Relaxed structures from a DFT study of these cases:
- a top La atom (originally bonded to 6 O) carrying 3 Cl and 1 PEt3 (the surface has 3 H on its O atoms) on bare hexagonal La2O3(0001)
- a top La atom (originally bonded to 6 O) carrying 3 Cl (the surface has 3 H on its O atoms) on bare hexagonal La2O3(0001)
- the etch reaction 1/2 La2O3(s) + 3 HCl(g) + PEt3(g) → LaCl3(PEt3)(g) + 1.5 H2O(g) of bulk La2O3 (P-3m1)
- the reaction La* + 3 HCl(g) + PEt3(g) → La vacancy holding 3 H + LaCl3(PEt3)(g) at a top La atom (originally bonded to 6 O) on bare hexagonal La2O3(0001)
- the reaction LaCl3* + PEt3(g) → LaCl3(PEt3)* at a top La atom (originally bonded to 6 O) on bare hexagonal La2O3(0001)
- the reaction LaCl3(PEt3)* + 3 H* (on O) → La vacancy holding 3 H + LaCl3(PEt3)(g) at a top La atom (originally bonded to 6 O) on bare hexagonal La2O3(0001)

They can include metastable forms and reference structures, such as a clean host or a free molecule. Learned potentials proposed many of the starting structures, and made any amorphous part.

A slab (C6Cl3H18La36O54P), relaxed in r2SCAN+rVV10 with the first 45 atoms held:
118
Lattice="11.7859 0 0 -5.893 10.2069 0 0 0 30" pbc="T T F"
O 1.963 1.134 6
O 5.891 1.134 6
O 9.82 1.134 6
O -0.001 4.536 6
O 3.927 4.536 6
O 7.856 4.536 6
O -1.966 7.938 6
O 1.963 7.938 6
O 5.891 7.938 6
La -0.001 2.267 6.603
La 3.928 2.267 6.603
La 7.856 2.267 6.603
La -1.965 5.67 6.603
La 1.963 5.67 6.603
La 5.892 5.67 6.603
La -3.93 9.072 6.603
La -0.001 9.072 6.603
La 3.928 9.072 6.603
O 3.926 0 8.106
O 7.855 0 8.106
O 11.784 0 8.106
O 1.962 3.402 8.106
O 5.891 3.402 8.106
O 9.819 3.402 8.106
O -0.002 6.805 8.106
O 3.926 6.805 8.106
O 7.855 6.805 8.106
La 1.96 1.131 9.585
La 5.888 1.131 9.585
La 9.817 1.131 9.585
La -0.005 4.533 9.585
La 3.924 4.533 9.585
La 7.853 4.533 9.585
La -1.969 7.936 9.585
La 1.96 7.936 9.585
La 5.888 7.936 9.585
O -0.004 2.265 10.241
O 3.924 2.265 10.241
O 7.853 2.265 10.241
O -1.968 5.668 10.241
O 1.96 5.668 10.241
O 5.889 5.668 10.241
O -3.933 9.07 10.241
O -0.004 9.07 10.241
O 3.924 9.07 10.241
O 1.944 1.08 12.006
O 5.893 1.145 12
O 9.796 1.09 11.963
O 7.905 4.521 12.002
O 5.895 7.989 12.019
O 3.865 4.516 12.095
O 0.025 4.599 12.177
O 1.921 7.937 12.239
O -1.926 7.959 12.241
La 3.869 2.207 12.63
La 5.908 5.67 12.643
La -0.03 2.199 12.722
La 7.889 2.257 12.681
La -2.013 5.654 12.681
La 2.001 5.666 12.775
La -3.976 9.086 12.814
La 3.985 9.093 12.752
La -0.011 9.196 12.831
O 11.575 0.097 14.016
O 4.065 0.342 14.159
O 2.028 3.149 14.238
O 9.803 3.147 14.217
O 7.531 6.529 14.171
O 4.398 6.608 14.247
O 7.787 0.678 14.429
O 6.048 3.582 14.463
O -1.645 5.825 15.07
La 3.816 4.443 15.415
O 1.741 5.785 15.376
O 0.102 8.693 15.358
O -3.966 9.055 15.393
La 8.033 4.628 15.472
La 5.732 1.009 15.733
La 5.87 7.832 15.66
La 2.141 1.134 15.794
La 9.842 1.119 15.756
La -0.09 4.295 15.847
La -2.057 7.922 16.042
O 3.877 8.996 15.996
O 0.139 2.058 16.395
O 3.991 2.462 16.386
La 1.958 7.846 16.464
O 9.419 3.426 17.002
O 7.697 6.531 17.012
O -1.913 9.995 17.269
Cl 4.437 6.105 17.646
Cl 7.695 0.673 17.826
H 7.56 6.355 17.948
H 9.41 3.358 17.961
Cl -0.298 6.322 17.991
H 4.102 0.245 18.106
H 4.728 9.141 18.661
H -0.887 8.823 19.412
C 4.878 8.9 19.718
H 2.91 5.19 19.788
H 5.221 7.867 19.771
P 2.094 8.199 19.864
H 5.67 9.545 20.107
H 6.85 0.055 20.305
H 3.305 10.17 20.443
C -0.633 8.818 20.473
C 3.583 9.114 20.495
C 0.811 9.252 20.69
C 3.013 5.635 20.777
H -0.822 7.81 20.844
H 4.035 6.008 20.858
H 0.98 6.335 20.856
C 1.987 6.738 20.996
H -1.314 9.496 20.992
H 2.886 4.846 21.521
H 3.717 8.872 21.556
H 1.05 9.274 21.76
H 2.041 7.118 22.023

A slab (C6Cl3H18La36O54P), relaxed in r2SCAN+rVV10 with the first 45 atoms held:
118
Lattice="11.7859 0 0 -5.893 10.2069 0 0 0 30" pbc="T T F"
O 1.963 1.134 6
O 5.891 1.134 6
O 9.82 1.134 6
O -0.001 4.536 6
O 3.927 4.536 6
O 7.856 4.536 6
O -1.966 7.938 6
O 1.963 7.938 6
O 5.891 7.938 6
La -0.001 2.267 6.603
La 3.928 2.267 6.603
La 7.856 2.267 6.603
La -1.965 5.67 6.603
La 1.963 5.67 6.603
La 5.892 5.67 6.603
La -3.93 9.072 6.603
La -0.001 9.072 6.603
La 3.928 9.072 6.603
O 3.926 0 8.106
O 7.855 0 8.106
O 11.784 0 8.106
O 1.962 3.402 8.106
O 5.891 3.402 8.106
O 9.819 3.402 8.106
O -0.002 6.805 8.106
O 3.926 6.805 8.106
O 7.855 6.805 8.106
La 1.96 1.131 9.585
La 5.888 1.131 9.585
La 9.817 1.131 9.585
La -0.005 4.533 9.585
La 3.924 4.533 9.585
La 7.853 4.533 9.585
La -1.969 7.936 9.585
La 1.96 7.936 9.585
La 5.888 7.936 9.585
O -0.004 2.265 10.241
O 3.924 2.265 10.241
O 7.853 2.265 10.241
O -1.968 5.668 10.241
O 1.96 5.668 10.241
O 5.889 5.668 10.241
O -3.933 9.07 10.241
O -0.004 9.07 10.241
O 3.924 9.07 10.241
O 1.934 1.09 12.001
O 5.913 1.131 11.988
O 9.812 1.104 11.962
O 7.894 4.511 12.009
O 5.896 7.978 12.035
O 3.865 4.541 12.077
O 0.021 4.586 12.228
O -1.94 7.945 12.214
O 1.923 7.939 12.225
La 3.893 2.218 12.617
La 5.905 5.665 12.641
La -0.027 2.185 12.726
La 7.888 2.236 12.696
La -2.032 5.653 12.722
La 1.999 5.682 12.75
La -3.969 9.098 12.807
La 3.981 9.113 12.755
La -0.022 9.186 12.813
O 11.599 0.089 13.993
O 4.05 0.391 14.097
O 9.751 3.137 14.242
O 7.471 6.432 14.224
O 2.204 3.098 14.308
O 4.355 6.604 14.29
O 7.844 0.542 14.376
O 5.949 3.543 14.492
O -1.667 5.821 15.111
O 1.752 5.771 15.308
O 0.107 8.673 15.35
La 3.827 4.486 15.387
O -3.952 8.99 15.369
La 8.034 4.614 15.544
La 5.895 7.806 15.68
La 5.721 0.866 15.759
La 2.174 1.044 15.789
La 9.864 1.137 15.77
La -0.089 4.313 15.866
O 3.948 9.031 16.068
O 0.168 2.039 16.321
La -2.032 7.97 16.259
La 2.022 7.836 16.352
O 3.952 2.619 16.805
O 9.574 3.54 17.048
O -1.864 10.11 16.982
O 7.662 6.522 17.087
H 4.043 2.194 17.665
Cl 4.397 6.086 17.675
Cl 7.688 1.108 17.807
H 9.504 3.424 17.999
Cl -0.101 6.341 18.013
H 7.443 6.335 18.005
H 5.145 8.967 18.46
H -0.578 9.338 19.239
P 2.372 8.475 19.626
C 5.188 8.945 19.553
H 9.563 0.253 19.782
H 5.404 7.918 19.851
H 6.016 9.579 19.88
H 3.099 6.215 20.023
C 3.867 9.442 20.128
C -0.334 9.083 20.273
H 7.197 0.271 20.378
H -0.545 8.022 20.416
H 1.482 6.5 20.602
C 2.497 6.911 20.609
C 1.115 9.424 20.595
H -1.01 9.649 20.918
H 3.91 9.484 21.221
H 1.323 9.277 21.66
C 3.035 7.007 22.032
H 4.083 7.314 22.044
H 2.975 6.036 22.526
H 2.474 7.718 22.642

A slab (H3La35O54), relaxed in r2SCAN+rVV10 with the first 45 atoms held:
92
Lattice="11.7859 0 0 -5.893 10.2069 0 0 0 30" pbc="T T F"
O 1.963 1.134 6
O 5.891 1.134 6
O 9.82 1.134 6
O -0.001 4.536 6
O 3.927 4.536 6
O 7.856 4.536 6
O -1.966 7.938 6
O 1.963 7.938 6
O 5.891 7.938 6
La -0.001 2.267 6.603
La 3.928 2.267 6.603
La 7.856 2.267 6.603
La -1.965 5.67 6.603
La 1.963 5.67 6.603
La 5.892 5.67 6.603
La -3.93 9.072 6.603
La -0.001 9.072 6.603
La 3.928 9.072 6.603
O 3.926 0 8.106
O 7.855 0 8.106
O 11.784 0 8.106
O 1.962 3.402 8.106
O 5.891 3.402 8.106
O 9.819 3.402 8.106
O -0.002 6.805 8.106
O 3.926 6.805 8.106
O 7.855 6.805 8.106
La 1.96 1.131 9.585
La 5.888 1.131 9.585
La 9.817 1.131 9.585
La -0.005 4.533 9.585
La 3.924 4.533 9.585
La 7.853 4.533 9.585
La -1.969 7.936 9.585
La 1.96 7.936 9.585
La 5.888 7.936 9.585
O -0.004 2.265 10.241
O 3.924 2.265 10.241
O 7.853 2.265 10.241
O -1.968 5.668 10.241
O 1.96 5.668 10.241
O 5.889 5.668 10.241
O -3.933 9.07 10.241
O -0.004 9.07 10.241
O 3.924 9.07 10.241
O 5.877 1.134 12.011
O 9.832 1.136 12.009
O 7.852 4.526 12.001
O -1.992 7.975 12.003
O 5.914 7.974 12.001
O 1.958 1.094 12.057
O 0.024 4.526 12.058
O 3.897 4.529 12.059
O 1.958 7.907 12.08
La 0.002 2.256 12.676
La 3.916 2.254 12.676
La 7.854 2.258 12.658
La -1.983 5.685 12.654
La 5.902 5.687 12.654
La -3.932 9.051 12.682
La 0 9.066 12.725
La 3.919 9.065 12.724
La 1.961 5.67 12.764
O 1.965 3.291 14.135
O -0.356 6.738 14.146
O 4.276 6.748 14.146
O 7.859 0.308 14.172
O 7.854 6.753 14.216
O -1.791 10.181 14.206
O 5.696 10.167 14.213
O -1.974 3.439 14.258
O 5.892 3.435 14.26
La -0.155 4.539 15.612
La 4.076 4.535 15.613
La 1.964 1.195 15.678
La 5.936 1.19 15.668
La 9.773 1.186 15.669
La 7.853 4.544 15.74
La -1.988 7.881 15.652
La 5.905 7.885 15.654
H 1.97 6.658 15.944
O 1.962 5.695 15.984
O -3.931 9.093 16.101
O -0.013 2.309 16.255
O 3.937 2.306 16.266
O 7.853 2.304 16.409
O -1.996 5.66 16.429
O 5.916 5.66 16.426
O -0.288 9.244 16.767
O 4.236 9.26 16.804
H 0.304 8.89 17.435
H 3.72 8.948 17.551

A slab (H3La35O54), relaxed in r2SCAN+rVV10 with the first 45 atoms held:
92
Lattice="11.7859 0 0 -5.893 10.2069 0 0 0 30" pbc="T T F"
O 1.963 1.134 6
O 5.891 1.134 6
O 9.82 1.134 6
O -0.001 4.536 6
O 3.927 4.536 6
O 7.856 4.536 6
O -1.966 7.938 6
O 1.963 7.938 6
O 5.891 7.938 6
La -0.001 2.267 6.603
La 3.928 2.267 6.603
La 7.856 2.267 6.603
La -1.965 5.67 6.603
La 1.963 5.67 6.603
La 5.892 5.67 6.603
La -3.93 9.072 6.603
La -0.001 9.072 6.603
La 3.928 9.072 6.603
O 3.926 0 8.106
O 7.855 0 8.106
O 11.784 0 8.106
O 1.962 3.402 8.106
O 5.891 3.402 8.106
O 9.819 3.402 8.106
O -0.002 6.805 8.106
O 3.926 6.805 8.106
O 7.855 6.805 8.106
La 1.96 1.131 9.585
La 5.888 1.131 9.585
La 9.817 1.131 9.585
La -0.005 4.533 9.585
La 3.924 4.533 9.585
La 7.853 4.533 9.585
La -1.969 7.936 9.585
La 1.96 7.936 9.585
La 5.888 7.936 9.585
O -0.004 2.265 10.241
O 3.924 2.265 10.241
O 7.853 2.265 10.241
O -1.968 5.668 10.241
O 1.96 5.668 10.241
O 5.889 5.668 10.241
O -3.933 9.07 10.241
O -0.004 9.07 10.241
O 3.924 9.07 10.241
O 9.853 1.131 11.982
O 1.912 1.166 11.964
O 0.005 4.542 12.044
O 3.928 4.491 11.997
O 7.888 4.558 12.013
O 5.86 7.939 12.031
O 5.852 1.105 12.079
O -1.933 7.929 12.145
O 1.96 7.937 12.096
La 3.877 2.228 12.683
La -0.015 2.261 12.672
La 7.863 2.264 12.656
La -1.972 5.642 12.664
La 2.03 5.649 12.716
La 5.882 5.656 12.662
La -3.965 9.117 12.678
La 3.917 9.103 12.731
La 0.042 9.09 12.8
O 3.557 0.145 14.103
O 7.987 0.34 14.071
O 5.869 10.199 14.144
O 9.803 3.354 14.239
O 0.03 6.526 14.186
O 4.179 6.504 14.19
O 5.932 3.372 14.261
O 1.955 3.476 14.254
O 7.8 6.795 14.267
H 0.279 7.261 14.796
O -0.2 8.979 15.413
La 5.943 1.098 15.596
La 9.746 1.147 15.647
La 1.96 1.082 15.718
La -0.053 4.402 15.749
La 4.024 4.447 15.701
La 7.845 4.456 15.745
La 5.878 7.769 15.662
La -2.172 7.876 15.66
H 3.029 8.562 16.189
O -0.057 2.206 16.308
O 3.988 2.176 16.284
O -1.975 5.617 16.317
O 3.884 8.999 16.271
O 7.837 2.223 16.422
O 5.931 5.594 16.449
O -4.023 9.019 16.375
O 1.971 5.258 16.789
H 1.988 5.962 17.443

A slab (H3La35O54), relaxed in r2SCAN+rVV10 with the first 45 atoms held:
92
Lattice="11.7859 0 0 -5.893 10.2069 0 0 0 30" pbc="T T F"
O 1.963 1.134 6
O 5.891 1.134 6
O 9.82 1.134 6
O -0.001 4.536 6
O 3.927 4.536 6
O 7.856 4.536 6
O -1.966 7.938 6
O 1.963 7.938 6
O 5.891 7.938 6
La -0.001 2.267 6.603
La 3.928 2.267 6.603
La 7.856 2.267 6.603
La -1.965 5.67 6.603
La 1.963 5.67 6.603
La 5.892 5.67 6.603
La -3.93 9.072 6.603
La -0.001 9.072 6.603
La 3.928 9.072 6.603
O 3.926 0 8.106
O 7.855 0 8.106
O 11.784 0 8.106
O 1.962 3.402 8.106
O 5.891 3.402 8.106
O 9.819 3.402 8.106
O -0.002 6.805 8.106
O 3.926 6.805 8.106
O 7.855 6.805 8.106
La 1.96 1.131 9.585
La 5.888 1.131 9.585
La 9.817 1.131 9.585
La -0.005 4.533 9.585
La 3.924 4.533 9.585
La 7.853 4.533 9.585
La -1.969 7.936 9.585
La 1.96 7.936 9.585
La 5.888 7.936 9.585
O -0.004 2.265 10.241
O 3.924 2.265 10.241
O 7.853 2.265 10.241
O -1.968 5.668 10.241
O 1.96 5.668 10.241
O 5.889 5.668 10.241
O -3.933 9.07 10.241
O -0.004 9.07 10.241
O 3.924 9.07 10.241
O 1.902 1.168 11.97
O 9.88 1.151 11.981
O 0.007 4.467 11.979
O 3.938 4.571 12.047
O 7.813 4.558 12.013
O 5.861 7.905 12.049
O 5.88 1.083 12.109
O 1.959 7.939 12.098
O -1.929 7.965 12.114
La 3.895 2.243 12.678
La -0.002 2.262 12.675
La 7.872 2.263 12.664
La 1.905 5.645 12.702
La -1.954 5.651 12.666
La 5.907 5.655 12.658
La -3.929 9.109 12.678
La 3.916 9.128 12.704
La 0.046 9.043 12.861
O 3.56 0.207 14.077
O 8.112 0.348 14.097
O -0.171 6.392 14.103
O 9.762 3.426 14.222
O 2.092 3.512 14.238
O 3.962 6.763 14.237
O 5.879 10.043 14.226
O 5.895 3.354 14.265
O -3.894 6.819 14.268
H 3.374 7.139 14.91
O -0.167 9.161 15.466
La 6.004 1.163 15.633
La -1.94 7.818 15.635
La 2.044 1.08 15.734
La 9.804 1.155 15.665
La 4.049 4.364 15.727
La -0.026 4.529 15.675
La 7.919 4.493 15.748
La 6.099 7.904 15.722
O 0.019 2.244 16.129
O 5.937 5.639 16.303
O 4.017 2.201 16.403
O 7.918 2.267 16.448
O -1.94 5.608 16.448
O -3.838 9.019 16.41
O 4.124 9.06 16.567
O 2.059 5.405 16.681
H 3.369 8.709 17.047
H 2.019 6.12 17.321

A slab (H3La35O54), relaxed in r2SCAN+rVV10 with the first 45 atoms held:
92
Lattice="11.7859 0 0 -5.893 10.2069 0 0 0 30" pbc="T T F"
O 1.963 1.134 6
O 5.891 1.134 6
O 9.82 1.134 6
O -0.001 4.536 6
O 3.927 4.536 6
O 7.856 4.536 6
O -1.966 7.938 6
O 1.963 7.938 6
O 5.891 7.938 6
La -0.001 2.267 6.603
La 3.928 2.267 6.603
La 7.856 2.267 6.603
La -1.965 5.67 6.603
La 1.963 5.67 6.603
La 5.892 5.67 6.603
La -3.93 9.072 6.603
La -0.001 9.072 6.603
La 3.928 9.072 6.603
O 3.926 0 8.106
O 7.855 0 8.106
O 11.784 0 8.106
O 1.962 3.402 8.106
O 5.891 3.402 8.106
O 9.819 3.402 8.106
O -0.002 6.805 8.106
O 3.926 6.805 8.106
O 7.855 6.805 8.106
La 1.96 1.131 9.585
La 5.888 1.131 9.585
La 9.817 1.131 9.585
La -0.005 4.533 9.585
La 3.924 4.533 9.585
La 7.853 4.533 9.585
La -1.969 7.936 9.585
La 1.96 7.936 9.585
La 5.888 7.936 9.585
O -0.004 2.265 10.241
O 3.924 2.265 10.241
O 7.853 2.265 10.241
O -1.968 5.668 10.241
O 1.96 5.668 10.241
O 5.889 5.668 10.241
O -3.933 9.07 10.241
O -0.004 9.07 10.241
O 3.924 9.07 10.241
O 5.834 1.131 11.991
O 2.012 1.161 11.992
O -0.008 4.542 12.012
O 3.897 4.487 11.992
O 7.853 4.533 12.002
O -1.964 7.928 12.012
O 9.857 1.1 12.145
O 1.955 7.932 12.102
O 5.881 7.986 12.144
La 0.042 2.303 12.654
La 3.937 2.273 12.681
La 7.816 2.265 12.668
La 5.871 5.636 12.668
La -1.976 5.663 12.671
La 1.967 5.655 12.741
La -3.876 9.092 12.654
La -0.01 9.083 12.741
La 3.853 9.028 12.823
O 0.478 0.275 14.06
O 7.623 0.369 14.179
O 5.915 3.414 14.234
O 1.888 3.58 14.226
O 4.136 6.42 14.181
O -0.328 6.613 14.229
O -1.847 10.052 14.226
O 9.722 3.388 14.325
O 7.795 6.722 14.324
H 5.625 10.052 14.606
O 4.449 9.374 15.237
La 5.886 1.147 15.697
La 9.64 1.329 15.684
La -0.113 4.538 15.708
La 3.936 4.523 15.697
La 5.968 7.682 15.683
La -2.019 7.837 15.708
La 7.803 4.505 15.812
La 1.932 1.113 15.888
O 3.891 2.247 16.202
O -0.08 2.245 16.317
O -3.989 9.012 16.316
O 7.75 2.287 16.547
O -2.036 5.629 16.482
O 5.855 5.567 16.549
O 1.906 5.259 16.856
O -0.393 9.232 16.863
H 1.912 5.935 17.538
H 0.179 8.914 17.566

A molecule (C6Cl3H15LaP), relaxed in r2SCAN+rVV10:
26
C6Cl3H15LaP
La -1.569 1.934 2.174
Cl 0.531 1.473 3.668
Cl -3.485 0.152 2.128
Cl -1.504 3.81 0.345
P -0.192 0.28 0.067
C 0.726 -1.169 0.713
C -0.174 -2.149 1.46
C -1.361 -0.393 -1.178
C -0.762 -1.295 -2.253
C 1.055 1.2 -0.913
C 2.053 1.954 -0.038
H 1.487 -0.769 1.388
H 1.248 -1.658 -0.114
H 0.413 -2.976 1.86
H -0.68 -1.665 2.296
H -0.942 -2.569 0.809
H -2.142 -0.911 -0.617
H -1.846 0.48 -1.625
H -0.004 -0.777 -2.84
H -1.541 -1.627 -2.941
H -0.306 -2.186 -1.82
H 1.571 0.5 -1.578
H 0.497 1.901 -1.539
H 1.549 2.706 0.571
H 2.592 1.287 0.635
H 2.788 2.468 -0.658

A molecule (C6Cl3H15LaP), relaxed in r2SCAN+rVV10:
26
C6Cl3H15LaP
La -1.098 -2.816 1.877
Cl -3.45 -2.41 0.803
Cl -0.333 -1.366 3.923
Cl 0.67 -4.204 0.531
P 0.008 -0.5 0.314
C 1.836 -0.47 0.48
C 2.615 0.589 -0.294
C -0.38 -0.581 -1.486
C -0.315 0.719 -2.284
C -0.544 1.151 0.881
C -2.066 1.267 0.936
H 2.174 -1.475 0.21
H 2.013 -0.373 1.556
H 3.67 0.549 -0.019
H 2.553 0.423 -1.369
H 2.258 1.597 -0.083
H 0.3 -1.335 -1.894
H -1.381 -1.013 -1.56
H 0.664 1.192 -2.231
H -0.533 0.519 -3.335
H -1.053 1.439 -1.93
H -0.115 1.923 0.236
H -0.116 1.282 1.878
H -2.49 0.557 1.648
H -2.525 1.066 -0.033
H -2.362 2.27 1.245

A slab (H3La35O54), relaxed in r2SCAN+rVV10 with the first 45 atoms held:
92
Lattice="11.7859 0 0 -5.893 10.2069 0 0 0 30" pbc="T T F"
O 1.963 1.134 6
O 5.891 1.134 6
O 9.82 1.134 6
O -0.001 4.536 6
O 3.927 4.536 6
O 7.856 4.536 6
O -1.966 7.938 6
O 1.963 7.938 6
O 5.891 7.938 6
La -0.001 2.267 6.603
La 3.928 2.267 6.603
La 7.856 2.267 6.603
La -1.965 5.67 6.603
La 1.963 5.67 6.603
La 5.892 5.67 6.603
La -3.93 9.072 6.603
La -0.001 9.072 6.603
La 3.928 9.072 6.603
O 3.926 0 8.106
O 7.855 0 8.106
O 11.784 0 8.106
O 1.962 3.402 8.106
O 5.891 3.402 8.106
O 9.819 3.402 8.106
O -0.002 6.805 8.106
O 3.926 6.805 8.106
O 7.855 6.805 8.106
La 1.96 1.131 9.585
La 5.888 1.131 9.585
La 9.817 1.131 9.585
La -0.005 4.533 9.585
La 3.924 4.533 9.585
La 7.853 4.533 9.585
La -1.969 7.936 9.585
La 1.96 7.936 9.585
La 5.888 7.936 9.585
O -0.004 2.265 10.241
O 3.924 2.265 10.241
O 7.853 2.265 10.241
O -1.968 5.668 10.241
O 1.96 5.668 10.241
O 5.889 5.668 10.241
O -3.933 9.07 10.241
O -0.004 9.07 10.241
O 3.924 9.07 10.241
O 5.876 1.134 12.01
O 9.831 1.136 12.01
O 7.852 4.525 12.001
O -1.993 7.975 12.003
O 5.913 7.974 12.001
O 1.959 1.094 12.056
O 0.024 4.527 12.059
O 3.896 4.528 12.058
O 1.959 7.907 12.079
La 0.003 2.255 12.676
La 3.916 2.255 12.676
La 7.853 2.258 12.658
La -1.983 5.686 12.654
La 5.901 5.686 12.654
La -3.933 9.051 12.682
La 0.001 9.066 12.724
La 3.918 9.065 12.723
La 1.96 5.671 12.765
O 1.964 3.291 14.136
O -0.356 6.744 14.146
O 4.274 6.747 14.143
O 7.854 0.304 14.17
O 7.853 6.749 14.216
O -1.788 10.177 14.209
O 5.704 10.171 14.209
O -1.975 3.439 14.258
O 5.892 3.436 14.257
La -0.155 4.537 15.612
La 4.074 4.535 15.612
La 1.962 1.193 15.68
La 5.935 1.189 15.667
La 9.772 1.188 15.666
La 7.853 4.544 15.738
La -1.987 7.882 15.653
La 5.905 7.883 15.653
O 1.96 5.694 15.978
H 1.963 6.658 15.954
O -3.933 9.091 16.1
O -0.014 2.307 16.255
O 3.935 2.306 16.261
O 7.853 2.303 16.407
O -1.995 5.66 16.428
O 5.914 5.661 16.425
O -0.309 9.255 16.787
O 4.234 9.26 16.795
H 0.239 8.927 17.504
H 3.709 8.946 17.535

A slab (H3La35O54), relaxed in r2SCAN+rVV10 with the first 45 atoms held:
92
Lattice="11.7859 0 0 -5.893 10.2069 0 0 0 30" pbc="T T F"
O 1.963 1.134 6
O 5.891 1.134 6
O 9.82 1.134 6
O -0.001 4.536 6
O 3.927 4.536 6
O 7.856 4.536 6
O -1.966 7.938 6
O 1.963 7.938 6
O 5.891 7.938 6
La -0.001 2.267 6.603
La 3.928 2.267 6.603
La 7.856 2.267 6.603
La -1.965 5.67 6.603
La 1.963 5.67 6.603
La 5.892 5.67 6.603
La -3.93 9.072 6.603
La -0.001 9.072 6.603
La 3.928 9.072 6.603
O 3.926 0 8.106
O 7.855 0 8.106
O 11.784 0 8.106
O 1.962 3.402 8.106
O 5.891 3.402 8.106
O 9.819 3.402 8.106
O -0.002 6.805 8.106
O 3.926 6.805 8.106
O 7.855 6.805 8.106
La 1.96 1.131 9.585
La 5.888 1.131 9.585
La 9.817 1.131 9.585
La -0.005 4.533 9.585
La 3.924 4.533 9.585
La 7.853 4.533 9.585
La -1.969 7.936 9.585
La 1.96 7.936 9.585
La 5.888 7.936 9.585
O -0.004 2.265 10.241
O 3.924 2.265 10.241
O 7.853 2.265 10.241
O -1.968 5.668 10.241
O 1.96 5.668 10.241
O 5.889 5.668 10.241
O -3.933 9.07 10.241
O -0.004 9.07 10.241
O 3.924 9.07 10.241
O 9.854 1.131 11.982
O 1.912 1.166 11.965
O 0.004 4.542 12.044
O 3.927 4.491 11.997
O 7.888 4.557 12.014
O 5.859 7.938 12.032
O 5.853 1.104 12.078
O -1.932 7.929 12.145
O 1.96 7.938 12.096
La 3.878 2.228 12.682
La -0.015 2.262 12.671
La 7.863 2.263 12.656
La -1.973 5.642 12.665
La 2.03 5.65 12.716
La 5.881 5.655 12.661
La -3.965 9.116 12.678
La 3.918 9.103 12.73
La 0.041 9.09 12.801
O 3.556 0.145 14.103
O 7.987 0.34 14.072
O 5.871 10.193 14.146
O 9.802 3.352 14.241
O 0.03 6.525 14.187
O 4.178 6.501 14.19
O 5.928 3.371 14.261
O 1.956 3.481 14.255
O 7.8 6.795 14.268
H 0.277 7.261 14.796
O -0.2 8.977 15.415
La 5.941 1.098 15.598
La 9.744 1.148 15.648
La 1.958 1.079 15.716
La 4.021 4.445 15.701
La 7.843 4.456 15.746
La 5.875 7.769 15.662
La -2.173 7.875 15.663
La -0.052 4.402 15.75
H 3.022 8.566 16.172
O -0.058 2.206 16.307
O 3.985 2.175 16.287
O -1.977 5.616 16.318
O 3.88 8.997 16.269
O 7.835 2.223 16.421
O 5.93 5.595 16.45
O -4.024 9.017 16.376
O 1.97 5.263 16.793
H 1.994 5.987 17.424

A slab (H3La35O54), relaxed in r2SCAN+rVV10 with the first 45 atoms held:
92
Lattice="11.7859 0 0 -5.893 10.2069 0 0 0 30" pbc="T T F"
O 1.963 1.134 6
O 5.891 1.134 6
O 9.82 1.134 6
O -0.001 4.536 6
O 3.927 4.536 6
O 7.856 4.536 6
O -1.966 7.938 6
O 1.963 7.938 6
O 5.891 7.938 6
La -0.001 2.267 6.603
La 3.928 2.267 6.603
La 7.856 2.267 6.603
La -1.965 5.67 6.603
La 1.963 5.67 6.603
La 5.892 5.67 6.603
La -3.93 9.072 6.603
La -0.001 9.072 6.603
La 3.928 9.072 6.603
O 3.926 0 8.106
O 7.855 0 8.106
O 11.784 0 8.106
O 1.962 3.402 8.106
O 5.891 3.402 8.106
O 9.819 3.402 8.106
O -0.002 6.805 8.106
O 3.926 6.805 8.106
O 7.855 6.805 8.106
La 1.96 1.131 9.585
La 5.888 1.131 9.585
La 9.817 1.131 9.585
La -0.005 4.533 9.585
La 3.924 4.533 9.585
La 7.853 4.533 9.585
La -1.969 7.936 9.585
La 1.96 7.936 9.585
La 5.888 7.936 9.585
O -0.004 2.265 10.241
O 3.924 2.265 10.241
O 7.853 2.265 10.241
O -1.968 5.668 10.241
O 1.96 5.668 10.241
O 5.889 5.668 10.241
O -3.933 9.07 10.241
O -0.004 9.07 10.241
O 3.924 9.07 10.241
O 5.892 1.118 12.043
O 2.014 1.154 11.963
O 3.907 4.504 11.982
O 7.856 4.49 12.013
O 0.013 4.558 12.034
O -2.008 7.954 11.998
O 9.794 1.104 12.144
O 1.961 7.934 12.097
O 5.884 7.981 12.078
La 0.053 2.268 12.679
La 3.925 2.277 12.672
La 7.832 2.28 12.664
La -1.977 5.679 12.662
La 1.993 5.656 12.732
La 5.883 5.66 12.656
La -0.057 9.019 12.716
La -3.942 9.13 12.683
La 3.92 9.02 12.8
O 0.308 0.243 14.1
O 1.972 3.416 14.14
O 4.157 6.517 14.073
O 7.596 0.105 14.187
O 5.855 3.431 14.242
O -0.397 6.731 14.194
O -1.949 3.449 14.269
O 7.804 6.775 14.262
O -1.9 10.17 14.255
H 2.215 9.728 14.796
O 3.943 9.285 15.413
La 3.971 4.583 15.647
La 5.829 7.9 15.596
La 1.917 1.151 15.719
La 5.797 1.238 15.75
La 9.865 1.336 15.662
La -0.149 4.626 15.663
La 7.787 4.577 15.748
La -2.095 7.891 15.701
H 1.965 6.698 16.172
O 3.897 2.339 16.312
O 7.811 2.295 16.318
O 1.916 5.739 16.261
O -4.044 9.059 16.282
O -0.004 2.369 16.374
O 5.856 5.698 16.423
O -2.056 5.666 16.453
O -0.369 9.265 16.794
H 0.228 8.899 17.453
